Relaxed surfaces of Pd4S (P-421c)

Miller indices refer to the conventional cell with roughly a = 5.2 Å, c = 5.6 Å. A slab's termination, or an adsorbate's site, needn't be the most stable one. Unless it was free, the lattice is the bulk crystal's, which may come from another functional.

A (112) slab (32 Pd and 8 S atoms), relaxed in RPBE with the first 20 atoms held:
40
Lattice="7.3901 0 0 0 9.3514 0 0 0 22.0463" pbc="T T F"
S 3.695 1.756 9.404
S 3.695 6.431 9.404
Pd 6.961 4.655 9.644
Pd 0.43 9.331 9.644
Pd 1.55 2.646 9.851
Pd 5.84 7.322 9.851
Pd 4.125 4.186 10.008
Pd 3.265 8.861 10.008
Pd 5.84 1.967 10.378
Pd 1.55 6.643 10.378
S 0 3.511 11.668
S 0 8.187 11.668
Pd 3.265 1.735 11.908
Pd 4.125 6.411 11.908
Pd 2.145 4.402 12.116
Pd 5.246 9.077 12.116
Pd 0.43 1.266 12.272
Pd 6.961 5.941 12.272
Pd 5.246 3.723 12.642
Pd 2.145 8.398 12.642
S 0.077 0.06 7.234
S 7.313 4.736 7.234
Pd 4.259 2.878 7.498
Pd 3.131 7.554 7.498
Pd 2.241 0.892 7.635
Pd 5.149 5.568 7.635
Pd 7.078 2.42 7.7
Pd 0.312 7.095 7.7
Pd 5.263 0.171 8.071
Pd 2.127 4.847 8.071
S 3.585 0.77 14.095
Pd 0.332 3.519 14.107
S 3.805 5.445 14.095
Pd 7.058 8.195 14.107
Pd 5.784 1.459 14.307
Pd 1.606 6.134 14.307
Pd 3.184 3.157 14.476
Pd 4.207 7.833 14.476
Pd 1.407 0.945 14.806
Pd 5.984 5.621 14.806

A (112) slab (32 Pd and 8 S atoms), relaxed in RPBE with the first 20 atoms held:
40
Lattice="7.3901 0 0 0 9.3514 0 0 0 22.0463" pbc="T T F"
S 0.077 0.06 5.984
S 7.313 4.736 5.984
Pd 4.259 2.878 6.248
Pd 3.131 7.554 6.248
Pd 2.241 0.892 6.385
Pd 7.078 2.42 6.45
Pd 5.149 5.568 6.385
Pd 0.312 7.095 6.45
Pd 5.263 0.171 6.821
Pd 2.127 4.847 6.821
S 3.695 1.756 8.154
S 3.695 6.431 8.154
Pd 6.961 4.655 8.394
Pd 0.43 9.331 8.394
Pd 1.55 2.646 8.601
Pd 5.84 7.322 8.601
Pd 4.125 4.186 8.758
Pd 3.265 8.861 8.758
Pd 5.84 1.967 9.128
Pd 1.55 6.643 9.128
S 7.268 3.583 10.477
S 0.123 8.259 10.477
Pd 3.373 1.765 10.749
Pd 2.057 4.367 10.735
Pd 4.017 6.441 10.749
Pd 5.333 9.042 10.735
Pd 0.447 1.364 10.979
Pd 6.943 6.04 10.979
Pd 5.156 3.91 11.456
Pd 2.235 8.586 11.456
Pd 0.238 3.637 12.848
Pd 7.152 8.313 12.848
Pd 5.701 1.479 12.908
Pd 1.689 6.155 12.908
S 3.47 0.886 12.965
S 3.92 5.561 12.965
Pd 3.065 3.323 13.216
Pd 4.325 7.998 13.216
Pd 1.29 1.158 13.598
Pd 6.1 5.833 13.598

A (112) slab (32 Pd and 8 S atoms), relaxed in RPBE with the first 20 atoms held:
40
Lattice="7.3901 0 0 0 9.3514 0 0 0 22.0463" pbc="T T F"
Pd 1.407 0.945 5.99
Pd 5.984 5.621 5.99
Pd 3.184 3.157 6.32
Pd 4.207 7.833 6.32
Pd 5.784 1.459 6.489
Pd 1.606 6.134 6.489
S 3.585 0.77 6.701
Pd 0.332 3.519 6.69
S 3.805 5.445 6.701
Pd 7.058 8.195 6.69
Pd 5.246 3.723 8.154
Pd 2.145 8.398 8.154
Pd 0.43 1.266 8.524
Pd 6.961 5.941 8.524
Pd 2.145 4.402 8.681
Pd 5.246 9.077 8.681
Pd 3.265 1.735 8.888
Pd 4.125 6.411 8.888
S 0 3.511 9.128
S 0 8.187 9.128
Pd 5.837 1.927 10.454
Pd 1.553 6.603 10.454
Pd 4.101 4.177 10.706
Pd 3.289 8.853 10.706
Pd 1.587 2.622 10.946
Pd 5.803 7.297 10.946
Pd 6.97 4.608 11.183
Pd 0.42 9.284 11.183
S 3.702 1.658 11.411
S 3.688 6.334 11.411
Pd 5.251 0.129 12.743
Pd 2.139 4.805 12.743
Pd 7.105 2.382 13.098
Pd 0.285 7.058 13.098
Pd 2.253 0.857 13.162
Pd 4.28 2.866 13.242
Pd 5.137 5.533 13.162
Pd 3.11 7.542 13.242
S 0.078 0.028 13.585
S 7.312 4.704 13.585

A (112) slab with H added as an adsorbate (1 H, 32 Pd and 8 S atoms), relaxed in RPBE with the first 20 atoms held:
41
Lattice="7.3901 0 0 0 9.3514 0 0 0 22.0463" pbc="T T F"
S 0.077 0.06 5.984
S 7.313 4.736 5.984
Pd 4.259 2.878 6.248
Pd 3.131 7.554 6.248
Pd 2.241 0.892 6.385
Pd 7.078 2.42 6.45
Pd 5.149 5.568 6.385
Pd 0.312 7.095 6.45
Pd 5.263 0.171 6.821
Pd 2.127 4.847 6.821
S 3.695 1.756 8.154
S 3.695 6.431 8.154
Pd 6.961 4.655 8.394
Pd 0.43 9.331 8.394
Pd 1.55 2.646 8.601
Pd 5.84 7.322 8.601
Pd 4.125 4.186 8.758
Pd 3.265 8.861 8.758
Pd 5.84 1.967 9.128
Pd 1.55 6.643 9.128
S 0.097 3.576 10.44
S 7.305 8.253 10.418
Pd 2.245 4.441 10.793
Pd 5.156 9.112 10.797
Pd 6.98 5.975 10.95
Pd 0.404 1.289 10.956
Pd 3.224 1.776 11.302
Pd 5.309 3.734 11.27
Pd 4.145 6.441 11.336
Pd 2.073 8.406 11.288
Pd 0.491 3.525 12.812
Pd 6.879 8.24 12.871
Pd 5.836 1.54 13.028
Pd 1.538 6.213 13.093
Pd 3.451 3.951 13.361
Pd 3.941 8.62 13.373
Pd 1.41 0.91 13.497
Pd 6.025 5.568 13.521
S 3.604 1.607 13.592
S 3.804 6.272 13.633
H 7.372 6.75 13.836

A (112) slab with H added as an adsorbate (1 H, 32 Pd and 8 S atoms), relaxed in RPBE with the first 20 atoms held:
41
Lattice="7.3901 0 0 0 9.3514 0 0 0 22.0463" pbc="T T F"
Pd 1.407 0.945 5.99
Pd 5.984 5.621 5.99
Pd 3.184 3.157 6.32
Pd 4.207 7.833 6.32
Pd 5.784 1.459 6.489
Pd 1.606 6.134 6.489
S 3.585 0.77 6.701
Pd 0.332 3.519 6.69
S 3.805 5.445 6.701
Pd 7.058 8.195 6.69
Pd 5.246 3.723 8.154
Pd 2.145 8.398 8.154
Pd 0.43 1.266 8.524
Pd 6.961 5.941 8.524
Pd 2.145 4.402 8.681
Pd 5.246 9.077 8.681
Pd 3.265 1.735 8.888
Pd 4.125 6.411 8.888
S 0 3.511 9.128
S 0 8.187 9.128
Pd 5.85 1.95 10.452
Pd 1.551 6.583 10.468
Pd 4.107 4.209 10.737
Pd 3.278 8.833 10.688
Pd 1.621 2.624 10.956
Pd 5.83 7.282 10.959
Pd 7.014 4.608 11.211
Pd 0.425 9.282 11.186
S 3.71 6.404 11.331
S 3.716 1.632 11.405
Pd 5.249 0.156 12.712
Pd 2.161 4.78 12.859
Pd 7.141 2.37 13.089
Pd 0.268 7.033 13.096
Pd 2.264 0.826 13.163
Pd 5.1 5.527 13.206
Pd 3.104 7.525 13.219
Pd 4.301 2.836 13.289
S 0.08 0.012 13.592
S 7.285 4.692 13.6
H 3.681 4.478 13.812

A (112) slab (32 Pd and 8 S atoms), relaxed in RPBE with the first 20 atoms held:
40
Lattice="7.3901 0 0 0 9.3514 0 0 0 22.0463" pbc="T T F"
S 0.077 0.06 5.984
S 7.313 4.736 5.984
Pd 4.259 2.878 6.248
Pd 3.131 7.554 6.248
Pd 2.241 0.892 6.385
Pd 7.078 2.42 6.45
Pd 5.149 5.568 6.385
Pd 0.312 7.095 6.45
Pd 5.263 0.171 6.821
Pd 2.127 4.847 6.821
S 3.695 1.756 8.154
S 3.695 6.431 8.154
Pd 6.961 4.655 8.394
Pd 0.43 9.331 8.394
Pd 1.55 2.646 8.601
Pd 5.84 7.322 8.601
Pd 4.125 4.186 8.758
Pd 3.265 8.861 8.758
Pd 5.84 1.967 9.128
Pd 1.55 6.643 9.128
S 0.083 3.592 10.447
S 7.305 8.268 10.446
Pd 2.236 4.441 10.786
Pd 5.154 9.119 10.787
Pd 0.423 1.318 10.947
Pd 6.967 5.992 10.946
Pd 3.242 1.78 11.326
Pd 5.307 3.75 11.283
Pd 4.147 6.457 11.318
Pd 2.082 8.427 11.282
Pd 0.467 3.57 12.816
Pd 6.922 8.246 12.815
Pd 5.85 1.551 13.02
Pd 1.54 6.227 13.015
Pd 3.411 3.938 13.37
Pd 3.977 8.614 13.368
Pd 1.42 0.934 13.486
Pd 5.969 5.612 13.484
S 3.627 1.596 13.621
S 3.763 6.271 13.613

A (100) slab (16 Pd and 4 S atoms), relaxed in RPBE with the first 8 atoms held:
20
Lattice="5.2256 0 0 0 5.7302 0 0 0 23.9387" pbc="T T F"
Pd 1.82 4.831 10.173
Pd 4.433 3.764 10.36
Pd 4.013 0.899 10.78
S 2.613 2.865 11.573
Pd 1.213 0.899 12.366
Pd 0.793 3.764 12.786
Pd 3.405 4.831 12.973
Pd 3.825 1.966 13.393
Pd 1.312 0.93 7.234
Pd 0.802 3.745 7.734
Pd 3.377 4.753 7.828
Pd 3.858 1.918 8.098
S 5.18 0.033 8.823
Pd 1.462 1.972 9.772
S 0.045 5.697 14.268
Pd 1.332 1.872 15.034
Pd 1.882 4.701 15.388
Pd 4.465 3.787 15.554
Pd 3.893 0.943 15.976
S 2.664 2.839 16.657

A (100) slab (16 Pd and 4 S atoms), relaxed in RPBE with the first 12 atoms held:
20
Lattice="5.2256 0 0 0 5.7302 0 0 0 23.9387" pbc="T T F"
S 2.664 2.839 6.032
Pd 3.893 0.943 6.713
Pd 4.465 3.787 7.134
Pd 1.882 4.701 7.3
Pd 1.332 1.872 7.655
S 0.045 5.697 8.421
Pd 3.825 1.966 9.295
Pd 3.405 4.831 9.715
Pd 0.793 3.764 9.903
Pd 1.213 0.899 10.323
S 2.613 2.865 11.116
Pd 4.013 0.899 11.908
Pd 4.305 3.771 12.36
Pd 1.562 5.074 12.631
Pd 1.463 2.188 12.923
S 4.885 5.656 13.957
Pd 3.701 1.827 14.642
Pd 3.113 4.597 14.921
Pd 0.536 3.699 15.028
Pd 1.142 0.912 15.349

A (100) slab with H added as an adsorbate (1 H, 16 Pd and 4 S atoms), relaxed in RPBE with the first 12 atoms held:
21
Lattice="5.2256 0 0 0 5.7302 0 0 0 23.9387" pbc="T T F"
S 2.664 2.839 6.032
Pd 3.893 0.943 6.713
Pd 4.465 3.787 7.134
Pd 1.882 4.701 7.3
Pd 1.332 1.872 7.655
S 0.045 5.697 8.421
Pd 3.825 1.966 9.295
Pd 3.405 4.831 9.715
Pd 0.793 3.764 9.903
Pd 1.213 0.899 10.323
S 2.613 2.865 11.116
Pd 4.013 0.899 11.908
Pd 4.404 3.772 12.291
Pd 1.76 4.829 12.687
Pd 1.438 1.986 12.939
S 0.004 0.217 13.743
Pd 3.858 1.903 14.64
Pd 3.833 4.652 14.959
Pd 1.296 3.387 15.279
Pd 1.44 0.52 15.443
H 2.974 3.113 15.734

A (100) slab with H added as an adsorbate (1 H, 16 Pd and 4 S atoms), relaxed in RPBE with the first 12 atoms held:
21
Lattice="5.2256 0 0 0 5.7302 0 0 0 23.9387" pbc="T T F"
S 2.664 2.839 6.032
Pd 3.893 0.943 6.713
Pd 4.465 3.787 7.134
Pd 1.882 4.701 7.3
Pd 1.332 1.872 7.655
S 0.045 5.697 8.421
Pd 3.825 1.966 9.295
Pd 3.405 4.831 9.715
Pd 0.793 3.764 9.903
Pd 1.213 0.899 10.323
S 2.613 2.865 11.116
Pd 4.013 0.899 11.908
Pd 4.408 3.772 12.306
Pd 1.75 4.851 12.67
Pd 1.43 1.99 12.946
S 5.218 0.256 13.766
Pd 3.888 2.003 14.602
Pd 3.66 4.78 14.917
Pd 1.13 3.518 15.207
Pd 1.386 0.692 15.511
H 2.136 4.752 15.982

A (100) slab (16 Pd and 4 S atoms), relaxed in RPBE with the first 12 atoms held:
20
Lattice="5.2256 0 0 0 5.7302 0 0 0 23.9387" pbc="T T F"
S 2.664 2.839 6.032
Pd 3.893 0.943 6.713
Pd 4.465 3.787 7.134
Pd 1.882 4.701 7.3
Pd 1.332 1.872 7.655
S 0.045 5.697 8.421
Pd 3.825 1.966 9.295
Pd 3.405 4.831 9.715
Pd 0.793 3.764 9.903
Pd 1.213 0.899 10.323
S 2.613 2.865 11.116
Pd 4.013 0.899 11.908
Pd 4.374 3.767 12.3
Pd 1.694 4.897 12.729
Pd 1.433 2.04 12.95
S 5.216 0.344 13.799
Pd 3.82 2.004 14.64
Pd 3.735 4.783 14.897
Pd 1.251 3.498 15.217
Pd 1.42 0.637 15.495
